Relaxed point defects in NaLaC2O6 (Pmc21)

Each is one defect in a periodic cell, named by the atoms that it adds and removes. Nearby atoms may have rearranged, and its site needn't be the most stable one. Unless it was free, the lattice is the bulk crystal's, which may come from another functional.

One interstitial O atom (C16La8Na8O49, charge -2), loosely relaxed in r2SCAN:
81
Lattice="10.3429 0 0 5.1714 -6.4393 -7.1883 5.1714 6.4393 -7.1883" pbc="T T T"
C 12.871 -0.525 -12.854
C 18.19 -0.532 -12.861
O 11.753 0.059 -12.594
O 13.957 0.104 -12.607
O 17.098 0.09 -12.622
O 19.301 0.058 -12.589
O 15.598 2.278 -11.647
C 10.354 -3.011 -11.003
Na 15.533 0.03 -10.856
O 14.397 -2.396 -10.824
O 16.655 -2.392 -10.827
O 10.352 2.067 -10.768
O 9.225 -2.443 -10.742
O 11.485 -2.449 -10.739
Na 10.359 -0.23 -10.705
C 10.353 3.323 -10.623
O 13.065 1.743 -9.779
O 7.648 1.758 -9.763
C 7.693 0.575 -9.234
C 13.017 0.566 -9.239
O 6.603 -0.06 -8.97
O 14.106 -0.068 -8.971
O 8.8 -0.028 -8.991
O 11.908 -0.032 -8.99
La 7.724 4.071 -8.652
La 12.997 4.062 -8.664
La 7.629 -2.389 -8.626
La 13.08 -2.396 -8.615
O 15.526 4.078 -8.057
O 15.519 -2.253 -7.952
O 10.342 -2.211 -7.988
O 10.358 4.223 -7.928
O 6.372 -4.084 -7.368
O 14.325 -4.086 -7.36
C 10.347 -3.358 -7.414
C 15.529 2.952 -7.423
C 10.358 3.055 -7.399
Na 15.528 -6.14 -7.343
Na 10.35 0.125 -7.297
Na 10.361 -6.161 -7.172
O 9.219 -3.944 -7.155
O 11.479 -3.946 -7.177
O 9.23 2.465 -7.166
O 11.487 2.463 -7.175
C 5.178 -3.354 -7.097
Na 5.185 -0.049 -7.123
O 6.315 2.4 -7.14
O 14.402 2.393 -7.146
O 7.794 -1.661 -6.232
O 12.901 -1.671 -6.223
O 7.709 4.728 -6.209
O 13.019 4.721 -6.218
O 5.185 -3.062 -5.768
C 7.789 -0.511 -5.652
C 12.914 -0.515 -5.654
O 8.886 0.128 -5.438
O 11.822 0.135 -5.45
O 6.692 0.072 -5.311
O 14.014 0.063 -5.313
La 7.482 -3.981 -5.135
La 13.203 -3.989 -5.13
La 7.761 2.38 -5.062
La 12.952 2.38 -5.057
O 5.183 2.292 -4.429
O 10.356 2.314 -4.448
C 10.38 -3.021 -3.902
C 10.355 3.47 -3.881
O 9.231 -2.453 -3.659
Na 10.362 -0.202 -3.693
O 11.491 -2.394 -3.624
Na 5.187 -0.253 -3.595
O 4.061 -2.455 -3.391
O 6.306 -2.457 -3.391
O 2.604 1.695 -2.691
O 7.765 1.686 -2.691
C 2.595 0.541 -2.103
C 7.78 0.529 -2.109
O 1.494 -0.092 -1.897
O 8.884 -0.106 -1.918
O 3.689 -0.037 -1.757
O 6.69 -0.049 -1.753

One interstitial C atom (C17La8Na8O48, charge +3, atomic moments summing to 0.7 μB), loosely relaxed in r2SCAN:
81
Lattice="10.3429 0 0 5.1714 -6.4393 -7.1883 5.1714 6.4393 -7.1883" pbc="T T T"
Na 10.295 -0.088 -14.276
C 12.943 -0.686 -12.858
C 18.125 -0.532 -12.781
O 14.111 -0.191 -12.613
O 16.969 -0.001 -12.565
O 11.895 -0.004 -12.536
O 19.168 0.156 -12.454
La 13.223 1.941 -11.978
O 15.548 2.216 -11.358
C 10.352 -2.953 -11.059
O 10.738 2.398 -11.116
O 16.653 -2.497 -10.775
O 9.222 -2.374 -10.822
O 11.478 -2.367 -10.792
O 14.4 -2.468 -10.734
Na 15.573 -0.344 -10.735
Na 10.342 -0.102 -10.721
O 7.752 1.712 -9.781
O 13.01 1.743 -9.575
C 7.765 0.548 -9.216
C 12.949 0.523 -9.118
O 14.024 -0.161 -8.965
O 6.675 -0.099 -8.974
O 8.872 -0.045 -8.926
O 11.824 -0.047 -8.892
La 7.861 -2.332 -8.847
La 12.808 -2.38 -8.678
La 7.757 4.051 -8.656
La 13.017 4.072 -8.523
O 10.392 4.079 -8.156
O 10.3 -2.396 -8.101
O 15.467 -2.377 -8.113
O 15.549 4.124 -8
C 10.251 -3.466 -7.378
C 10.374 3.004 -7.44
C 15.557 2.983 -7.391
C 15.384 -3.306 -7.301
Na 15.487 0.27 -7.255
Na 10.378 0.236 -7.187
O 6.338 2.397 -7.168
O 11.347 -4.091 -7.113
O 14.426 2.434 -7.096
O 9.244 2.463 -7.137
O 11.499 2.474 -7.089
O 14.453 -4.061 -7.006
O 9.097 -3.894 -6.99
O 6.295 -3.521 -6.572
O 7.436 -1.581 -6.309
O 7.66 4.619 -6.252
O 12.895 -1.794 -6.235
O 13.06 4.759 -6.175
C 6.612 -2.486 -5.726
C 12.905 -0.614 -5.678
C 7.689 -0.352 -5.601
O 8.872 -0.047 -5.467
O 14.012 0.015 -5.479
O 11.814 -0.018 -5.354
O 6.664 0.273 -5.289
La 12.922 2.276 -5.05
La 12.691 -4.137 -5.014
La 7.801 2.486 -5.02
O 5.63 -2.001 -4.944
O 5.19 2.338 -4.434
O 10.321 2.2 -4.343
C 5.004 -2.951 -4.084
C 10.343 3.362 -3.797
C 10.307 -2.994 -3.718
O 3.919 -2.503 -3.664
O 9.141 -2.462 -3.565
Na 5.06 0.126 -3.626
O 11.401 -2.365 -3.523
Na 10.397 -0.084 -3.49
O 7.712 1.705 -2.591
O 2.634 1.732 -2.547
O 6.688 -0.232 -2.056
C 7.753 0.504 -2.101
C 2.606 0.565 -1.962
O 3.694 -0.106 -1.799
O 8.849 -0.013 -1.675
O 1.503 0.035 -1.587
Na 5.262 -0.019 -0.116

O in place of one La atom (C16La7Na8O49, charge -2, atomic moments summing to 0.8 μB), relaxed in r2SCAN:
80
Lattice="10.3429 0 0 5.1714 -6.4393 -7.1883 5.1714 6.4393 -7.1883" pbc="T T T"
C 13.138 -0.675 -12.902
C 18.198 -0.573 -12.857
O 14.331 -0.504 -12.74
O 19.321 -0.006 -12.59
O 17.114 0.064 -12.577
O 12.213 0.366 -12.492
O 12.854 1.499 -12.155
O 15.677 2.216 -11.458
O 10.165 2.217 -11.402
C 15.488 -2.991 -10.991
C 10.317 -2.945 -10.994
Na 15.488 0.007 -10.787
O 9.18 -2.401 -10.729
O 14.352 -2.431 -10.73
O 16.613 -2.418 -10.736
O 11.439 -2.348 -10.75
Na 10.387 0.011 -10.716
O 7.748 1.752 -9.719
O 12.932 1.767 -9.488
C 7.747 0.557 -9.207
C 12.934 0.571 -9.086
O 6.646 -0.063 -8.987
O 8.851 -0.046 -8.951
O 11.831 -0.082 -8.873
O 14.033 -0.096 -8.912
La 12.934 4.034 -8.796
La 7.727 4.067 -8.716
La 7.743 -2.418 -8.562
La 12.918 -2.334 -8.595
O 15.464 -2.265 -7.964
O 10.372 -2.244 -7.951
O 15.519 4.103 -8.048
O 10.29 4.202 -7.987
C 10.361 -3.45 -7.469
C 15.475 -3.469 -7.479
O 6.22 -4.116 -7.404
O 9.273 -4.095 -7.385
C 15.517 2.984 -7.409
C 10.294 3.079 -7.366
Na 15.544 -6.256 -7.26
Na 10.434 -6.201 -7.262
O 11.512 -3.988 -7.164
O 14.329 -4.001 -7.156
Na 5.203 0.074 -7.169
Na 10.289 0.109 -7.16
O 6.308 2.418 -7.143
O 14.397 2.427 -7.11
O 9.151 2.532 -7.075
O 11.407 2.489 -7.109
O 7.722 -1.48 -6.404
O 12.935 -1.676 -6.193
O 12.978 4.703 -6.244
O 7.32 4.802 -6.212
C 7.73 -0.456 -5.661
C 12.925 -0.51 -5.642
O 11.82 0.106 -5.399
O 14.019 0.108 -5.364
O 6.632 0.123 -5.282
O 8.832 0.131 -5.312
La 12.91 2.4 -5.062
La 12.943 -4.056 -5.022
La 7.72 2.356 -5.002
O 5.168 2.346 -4.391
O 10.315 2.305 -4.397
C 10.412 -3.047 -3.79
C 5.088 -3.041 -3.745
O 3.945 -2.38 -3.594
O 11.558 -2.393 -3.623
Na 5.139 -0.226 -3.592
Na 10.346 -0.234 -3.634
O 9.325 -2.453 -3.502
O 6.174 -2.45 -3.454
O 2.587 1.684 -2.687
O 7.752 1.767 -2.596
C 2.578 0.534 -2.095
C 7.764 0.577 -2.072
O 1.474 -0.078 -1.845
O 3.67 -0.068 -1.782
O 6.666 -0.045 -1.843
O 8.869 -0.022 -1.817

Na in place of one O atom (C16La8Na9O47, charge -4, atomic moments summing to 0.6 μB), loosely relaxed in r2SCAN:
80
Lattice="10.3429 0 0 5.1714 -6.4393 -7.1883 5.1714 6.4393 -7.1883" pbc="T T T"
C 18.205 -0.494 -12.875
C 12.699 -0.312 -12.886
Na 10.51 -1.556 -12.626
O 17.11 0.111 -12.603
O 19.322 0.126 -12.615
O 13.961 0.101 -12.54
O 15.585 2.247 -11.653
O 10.371 2.294 -11.614
O 16.617 -2.588 -10.923
O 9.163 -2.292 -10.871
Na 15.511 -0.377 -10.931
O 14.369 -2.499 -10.773
O 11.47 -2.354 -10.65
Na 10.423 0.102 -10.527
C 10.264 -3.11 -10.299
O 7.894 1.683 -9.855
O 12.83 1.672 -9.858
C 7.844 0.517 -9.289
O 6.76 -0.158 -9.227
O 14.034 -0.099 -9.158
C 12.93 0.536 -9.243
La 8.066 -2.451 -8.793
O 8.925 -0.011 -8.819
La 12.845 -2.401 -8.719
O 11.874 -0.015 -8.744
La 13.119 4 -8.625
La 7.579 4.06 -8.467
O 15.465 -2.24 -8.065
O 10.297 4.264 -7.888
O 15.481 4.227 -7.802
C 15.515 -3.381 -7.505
Na 15.599 -6.114 -7.429
O 10.394 -2.091 -7.432
Na 15.592 0.194 -7.41
O 14.328 2.295 -7.383
O 6.303 -3.973 -7.294
O 6.326 2.339 -7.251
C 10.325 3.105 -7.338
Na 10.284 -6.294 -7.209
O 9.298 -4.018 -7.165
O 14.406 -4.001 -7.205
C 10.408 -3.351 -7.236
O 11.535 -3.987 -7.137
O 9.206 2.503 -7.079
O 11.463 2.527 -7.124
Na 10.358 0.317 -7.006
C 5.117 3.056 -6.935
O 7.662 -1.783 -6.234
O 13.033 -1.765 -6.159
O 7.524 4.812 -6.158
O 13.05 4.788 -6.238
C 7.675 -0.616 -5.671
C 13.06 -0.57 -5.644
O 6.567 -0.008 -5.401
O 8.767 -0.005 -5.392
O 14.19 0.004 -5.435
O 11.983 0.063 -5.37
La 7.755 -4.258 -5.167
La 13.393 2.429 -5.136
La 12.992 -4.01 -5.044
La 7.418 2.439 -5.02
O 10.179 2.111 -4.363
C 10.382 -3.06 -3.858
O 5.16 2.153 -3.911
C 10.29 3.279 -3.879
C 5.21 -2.998 -3.798
Na 10.337 -0.107 -3.737
O 9.249 -2.504 -3.61
O 11.502 -2.474 -3.578
O 6.333 -2.456 -3.515
O 4.08 -2.437 -3.547
Na 5.2 -0.145 -3.504
O 2.564 1.706 -2.646
O 7.76 1.707 -2.543
C 2.561 0.529 -2.121
O 1.446 -0.098 -1.956
C 7.784 0.525 -2.034
O 8.906 -0.095 -1.875
O 3.639 -0.073 -1.78
O 6.713 -0.097 -1.7

C in place of one O atom (C17La8Na8O47, charge +1, atomic moments summing to 0.6 μB), loosely relaxed in r2SCAN:
80
Lattice="10.3429 0 0 5.1714 -6.4393 -7.1883 5.1714 6.4393 -7.1883" pbc="T T T"
C 18.013 -0.55 -12.855
O 13.49 0.216 -12.915
O 19.107 0.108 -12.668
C 12.859 -0.88 -12.581
O 16.906 0.04 -12.567
O 10.31 2.342 -11.642
C 12.007 -0.89 -11.494
O 15.486 2.277 -11.549
C 10.404 -2.771 -11.097
C 15.589 -3.011 -10.978
O 11.698 -2.202 -10.942
O 9.385 -2.109 -10.82
Na 15.463 -0.161 -10.845
O 16.729 -2.456 -10.733
O 14.478 -2.428 -10.687
Na 9.8 0.274 -10.684
O 11.964 0.161 -10.62
O 7.807 1.625 -9.814
C 13.192 0.6 -9.733
O 13.069 1.903 -9.655
C 7.664 0.519 -9.153
O 6.529 -0.05 -8.985
O 13.344 -0.158 -8.675
O 8.72 -0.099 -8.716
La 13.049 -2.502 -8.569
La 7.739 -2.392 -8.588
La 7.78 4.12 -8.603
La 12.947 4.096 -8.593
O 10.451 -2.268 -8.105
O 10.364 4.125 -7.968
O 15.577 -2.347 -7.942
O 15.563 4.194 -7.898
C 15.554 -3.501 -7.355
C 10.395 -3.377 -7.438
C 10.367 2.965 -7.413
C 15.56 3.024 -7.351
Na 15.513 -6.324 -7.234
Na 10.221 -6.237 -7.18
O 9.258 -3.897 -7.151
Na 15.419 0.164 -7.188
O 6.332 2.4 -7.179
O 9.246 2.363 -7.194
O 6.321 -4.093 -7.085
O 14.411 -4.058 -7.133
O 11.502 -3.974 -7.13
Na 10.394 0.108 -7.131
O 11.494 2.386 -7.15
O 14.431 2.472 -7.052
O 7.72 -1.771 -6.167
O 12.866 4.695 -6.162
O 12.995 -1.751 -6.131
O 7.854 4.49 -6.144
C 7.757 -0.594 -5.628
C 12.976 -0.574 -5.587
O 8.882 -0.023 -5.37
O 11.863 0.031 -5.354
O 6.674 0.056 -5.379
O 14.064 0.055 -5.306
La 7.866 2.263 -5.082
La 12.92 2.324 -5.054
La 12.854 -4.053 -5.033
La 7.755 -4.024 -4.948
O 10.395 2.292 -4.405
O 5.278 2.484 -4.32
C 5.133 -2.979 -3.804
C 10.335 -3.009 -3.776
O 9.229 -2.388 -3.556
Na 5.22 -0.174 -3.56
Na 10.372 -0.19 -3.58
O 11.477 -2.473 -3.499
O 3.997 -2.445 -3.512
O 6.254 -2.409 -3.522
O 7.741 1.735 -2.614
O 2.639 1.777 -2.595
C 2.626 0.586 -2.056
C 7.753 0.563 -2.031
O 1.518 -0.007 -1.791
O 3.719 -0.041 -1.825
O 8.863 -0.04 -1.81
O 6.66 -0.024 -1.713

Na in place of one La atom (C40La19Na21O120, charge -2), loosely relaxed in r2SCAN:
200
Lattice="-10.3429 6.4393 7.1883 -10.3429 6.4393 -7.1883 -5.1714 -12.8787 7.1883" pbc="T T T"
O -11.828 6.491 -5.364
C -10.341 3.434 -3.81
O -11.47 4.001 -3.548
O -9.213 3.989 -3.528
O -12.917 1.732 -2.608
O -7.748 1.73 -2.607
C -12.925 0.551 -2.057
C -7.756 0.568 -2.037
C -12.942 6.995 -2.031
O -11.826 -0.058 -1.798
O -14.03 -0.049 -1.802
O -8.859 -0.042 -1.781
O -6.657 -0.041 -1.753
O -14.03 6.362 -1.753
O -11.828 6.399 -1.793
La -12.914 4.095 -1.458
La -12.933 -2.393 -1.386
La -7.756 4.118 -1.434
La -18.101 10.523 -1.421
O -15.557 -2.262 -0.806
O -10.3 -2.257 -0.804
O -15.509 4.148 -0.82
O -10.352 4.156 -0.801
C -15.535 -3.427 -0.234
C -10.322 -3.427 -0.239
C -15.506 3.006 -0.22
C -10.35 3.007 -0.215
C -5.174 3.019 -0.208
C -15.509 9.407 -0.24
Na -15.465 -6.213 0.044
O -14.427 -4.017 -0.032
O -11.43 -4.018 -0.044
Na -15.48 0.098 0.016
Na -10.373 0.103 0.008
Na -5.169 0.159 0.016
O -16.631 2.434 0.046
O -14.374 2.438 0.036
O -11.479 2.433 0.038
O -9.221 2.436 0.039
O -6.305 2.446 0.046
O -4.05 2.436 0.038
Na -15.52 6.567 0.005
O -19.579 8.813 0.011
O -16.625 8.809 0.008
O -14.37 8.861 0.042
O -12.933 -1.552 0.845
O -7.728 -1.703 0.991
O -2.583 -1.73 1
O -18.085 4.711 0.997
O -12.932 4.725 0.991
O -7.772 4.713 1.011
O -18.095 11.019 0.961
C -12.926 -7.088 1.543
C -12.932 -0.479 1.531
C -2.583 -0.557 1.562
C -18.111 -0.537 1.559
C -7.75 -0.539 1.556
C -18.093 5.88 1.561
C -12.932 5.89 1.559
O -14.038 -6.537 1.793
O -11.814 -6.535 1.793
O -8.853 -6.383 1.816
O -3.688 0.047 1.824
O -19.205 0.082 1.838
O -17.005 0.068 1.815
O -8.858 0.064 1.806
O -6.657 0.078 1.841
O -19.197 6.486 1.817
O -16.994 6.489 1.834
O -14.033 6.497 1.833
O -11.832 6.503 1.822
O -14.031 0.116 1.872
O -11.83 0.117 1.864
Na -12.942 -4.28 2.147
La -18.102 2.366 2.139
La -7.76 2.358 2.139
La -18.095 8.806 2.127
La -18.079 -4.076 2.162
La -7.784 -4.071 2.161
La -2.575 -4.094 2.15
La -12.928 2.364 2.168
O -10.228 -4.172 2.843
O -5.149 -4.157 2.786
O -20.68 2.289 2.777
O -15.523 2.319 2.785
O -10.347 2.317 2.778
O -5.189 2.287 2.79
O -20.683 8.74 2.759
O -15.506 8.745 2.765
O -15.631 -4.168 2.855
C -15.579 -3.016 3.407
C -10.281 -3.022 3.398
C -5.149 -3.01 3.371
C -20.688 3.432 3.373
C -15.523 3.458 3.387
C -10.342 3.46 3.372
O -9.206 -8.876 3.649
Na -5.17 -6.591 3.588
Na -15.435 -6.464 3.572
Na -10.413 -6.465 3.574
O -19.581 -2.42 3.623
O -16.732 -2.411 3.635
O -9.128 -2.413 3.624
O -6.271 -2.429 3.625
O -4.017 -2.436 3.626
Na -15.527 -0.202 3.602
Na -10.339 -0.215 3.587
Na -20.697 -0.145 3.589
Na -5.162 -0.142 3.6
O -21.816 3.998 3.636
O -19.559 4.012 3.627
O -16.654 4.027 3.648
O -14.395 4.031 3.649
O -11.469 4.037 3.634
O -9.212 4.028 3.627
Na -20.69 6.281 3.589
Na -15.514 6.311 3.62
Na -10.34 6.322 3.609
O -11.466 -8.886 3.665
O -14.483 -2.427 3.685
O -11.377 -2.434 3.68
O -18.15 -4.71 4.614
O -7.713 -4.699 4.611
O -18.118 1.738 4.587
O -7.766 1.726 4.579
O -12.929 1.768 4.613
O -12.937 -4.694 4.72
C -23.274 0.535 5.127
C -12.929 0.579 5.145
C -7.762 0.558 5.143
C -12.933 -5.866 5.215
C -7.742 -5.874 5.157
C -18.119 0.57 5.156
C -12.915 7.003 5.163
O -8.853 -6.473 5.402
O -6.651 -6.502 5.428
O -22.172 -0.073 5.39
O -6.657 -0.052 5.397
O -19.22 -0.041 5.418
O -17.016 -0.032 5.427
O -14.03 -0.032 5.396
O -11.83 -0.036 5.391
O -8.86 -0.049 5.418
O -14.017 6.394 5.427
O -11.814 6.4 5.439
O -14.031 -6.513 5.462
O -11.832 -6.511 5.452
La -12.924 -2.399 5.621
La -18.113 -2.355 5.73
La -7.761 -2.358 5.725
La -7.752 -8.787 5.754
La -18.118 4.101 5.756
La -12.918 4.108 5.756
O -20.689 -2.335 6.344
O -10.347 4.105 6.349
O -10.344 -8.709 6.402
O -15.539 -2.267 6.397
O -10.32 -2.274 6.396
O -15.505 4.167 6.385
C -15.529 -3.412 6.982
C -10.328 -3.419 6.982
C -15.51 3.018 6.971
C -10.354 2.966 6.951
O -6.342 -10.419 7.233
Na -15.528 -6.262 7.189
Na -10.337 -6.282 7.183
O -16.659 -3.998 7.231
O -14.403 -3.985 7.241
O -11.452 -3.993 7.239
O -9.196 -4.001 7.233
Na -15.506 0.144 7.177
Na -10.351 0.117 7.185
Na -20.741 0.223 7.219
O -16.638 2.444 7.221
O -14.382 2.443 7.23
O -11.493 2.418 7.227
O -19.516 2.459 7.227
O -7.785 -8.141 8.183
O -18.103 -1.731 8.186
O -12.924 -1.726 8.155
C -12.937 -6.989 8.743
C -18.099 -0.556 8.742
C -12.924 -0.565 8.723
O -14.034 -6.371 9.005
O -11.835 -6.377 8.998
O -11.823 0.044 9.004
O -16.994 0.05 9.001
O -14.024 0.052 8.987
La -18.107 -4.079 9.34
La -12.926 -4.062 9.311
O -15.523 -4.154 9.968
C -10.361 -9.441 10.557
C -20.681 -3.001 10.574
C -15.516 -3.008 10.561
O -11.494 -8.868 10.803
O -16.645 -2.432 10.817
O -14.388 -2.44 10.817
O -12.934 -4.746 11.733
O -18.089 -4.713 11.775
O -14.031 -6.51 12.595
